Relaxed point defects in CsLaZnTe3 (Cmcm)

Each is one defect in a periodic cell, named by the atoms that it adds and removes. Nearby atoms may have rearranged, and its site needn't be the most stable one. Unless it was free, the lattice is the bulk crystal's, which may come from another functional.

Cu in place of one Zn atom (Cs8CuLa8Te24Zn7, charge -1), relaxed in r2SCAN:
48
Lattice="6.8761 8.5042 0 4.5841 0 12.2363 11.4602 -8.5042 0" pbc="T T T"
La 9.225 -0.038 0.049
La 18.32 0.011 0.005
La 13.696 -0.031 0.07
Te 9.163 6.415 0.844
Te 6.866 -2.098 0.855
Te 11.465 -2.101 0.859
Te 16.059 -2.095 0.856
Te 4.564 0.996 3.049
Te 9.168 0.991 3.048
Te 11.469 -7.512 3.062
Cs 9.189 -4.329 3.059
Cs 13.72 -4.305 3.059
Zn 2.286 -0.637 3.061
Zn 6.899 -0.608 3.055
Cu 11.487 -0.624 3.056
Zn 16.015 -0.61 3.063
Te 13.758 1.002 3.067
Cs 6.878 4.135 3.056
Cs 11.462 4.119 3.053
Te 6.858 -2.098 5.255
Te 11.459 -2.105 5.251
Te 16.06 -2.107 5.257
Te 9.174 6.404 5.271
La 9.219 -0.031 6.045
La 4.596 0.008 6.113
La 13.698 -0.045 6.069
La 18.326 0.001 6.133
Te 13.762 -6.404 6.964
Te 6.888 2.094 6.966
Te 11.458 2.122 6.974
Te 16.026 2.083 6.96
Cs 11.459 -4.134 9.121
Cs 16.037 -4.127 9.23
Te 9.172 -0.977 9.167
Te 13.755 -0.974 9.182
Te 18.342 -0.983 9.185
Zn 6.889 0.641 9.173
Zn 11.478 0.644 9.173
Zn 16.038 0.642 9.18
Zn 20.621 0.643 9.18
Cs 9.171 4.345 9.181
Cs 13.761 4.339 9.17
Te 11.462 7.517 9.18
Te 13.732 -6.421 11.393
Te 6.878 2.09 11.394
Te 11.474 2.09 11.392
Te 16.044 2.12 11.379
La 9.182 -0.004 12.221

Cu in place of one Zn atom (Cs8CuLa8Te24Zn7, charge +1), loosely relaxed in r2SCAN:
48
Lattice="6.8761 8.5042 0 4.5841 0 12.2363 11.4602 -8.5042 0" pbc="T T T"
La 9.119 0.031 0.04
La 6.901 8.478 0.015
La 13.804 0.078 0.078
Te 6.913 -2.128 0.831
Te 16.009 -2.086 0.845
Te 9.171 6.361 0.83
Te 11.481 -1.985 1.587
Cs 9.125 -4.42 3.044
Te 4.602 0.88 3.029
Te 9.024 1.192 3.032
Te 11.474 -7.568 3.087
Cs 13.893 -4.537 3.056
Zn 2.293 -0.711 3.064
Zn 6.912 -0.675 3.053
Zn 16.027 -0.646 3.065
Cu 11.406 0.125 3.059
Te 13.826 1.144 3.096
Cs 6.799 4.226 3.052
Cs 11.451 4.199 3.067
Te 11.477 -1.99 4.523
Te 6.921 -2.111 5.273
Te 15.991 -2.114 5.28
Te 9.17 6.354 5.292
La 9.128 0.065 6.035
La 4.569 -0.042 6.109
La 13.795 0.041 6.106
La 18.336 -0.062 6.151
Te 6.867 2.085 6.916
Te 13.722 -6.44 6.989
Te 11.471 2.058 6.975
Te 16.057 2.097 6.967
Cs 16.049 -4.201 9.032
Te 9.197 -0.998 9.093
Zn 6.878 0.635 9.139
Te 13.762 -1.015 9.192
Zn 11.476 0.628 9.196
Zn 16.041 0.63 9.174
Zn 20.637 0.636 9.222
Cs 13.745 4.345 9.19
Cs 9.177 4.351 9.155
Te 11.46 7.516 9.181
Cs 11.451 -4.211 9.317
Te 18.319 -0.992 9.264
Te 13.789 -6.385 11.431
Te 6.893 2.071 11.362
Te 11.446 2.078 11.408
Te 16.02 2.05 11.405
La 9.159 -0.06 12.189

Cu in place of one Zn atom (Cs8CuLa8Te24Zn7, atomic moments summing to 0.6 μB), relaxed in r2SCAN:
48
Lattice="6.8761 8.5042 0 4.5841 0 12.2363 11.4602 -8.5042 0" pbc="T T T"
La 9.167 0.012 0.035
La 6.881 8.494 0.01
La 13.755 0.035 0.058
Te 9.162 6.387 0.836
Te 6.891 -2.1 0.851
Te 16.027 -2.08 0.859
Te 11.472 -2.035 1.098
Cu 11.448 -0.349 3.05
Te 4.574 0.956 3.048
Te 11.476 -7.532 3.068
Cs 9.146 -4.38 3.051
Cs 13.805 -4.412 3.065
Zn 2.287 -0.672 3.058
Zn 6.911 -0.614 3.054
Zn 16.013 -0.604 3.067
Te 9.133 1.086 3.05
Te 13.777 1.072 3.077
Cs 6.844 4.169 3.056
Cs 11.46 4.165 3.061
Te 11.46 -2.035 5.008
Te 6.895 -2.092 5.259
Te 16.022 -2.098 5.267
Te 9.17 6.38 5.275
La 4.584 -0.018 6.113
La 9.167 0.028 6.062
La 13.751 0.018 6.096
La 18.331 -0.025 6.132
Te 13.743 -6.417 6.971
Te 6.87 2.093 6.954
Te 11.46 2.099 6.985
Te 16.052 2.102 6.959
Cs 16.045 -4.167 9.135
Te 9.188 -0.989 9.14
Cs 11.464 -4.169 9.202
Te 13.755 -0.989 9.184
Te 18.327 -0.98 9.22
Zn 6.883 0.636 9.164
Zn 11.469 0.649 9.196
Zn 16.041 0.644 9.172
Zn 20.63 0.643 9.192
Cs 9.166 4.351 9.185
Cs 13.753 4.354 9.188
Te 11.459 7.516 9.184
Te 13.77 -6.4 11.402
Te 6.882 2.081 11.383
Te 11.45 2.096 11.413
Te 16.042 2.098 11.383
La 9.171 -0.029 12.219
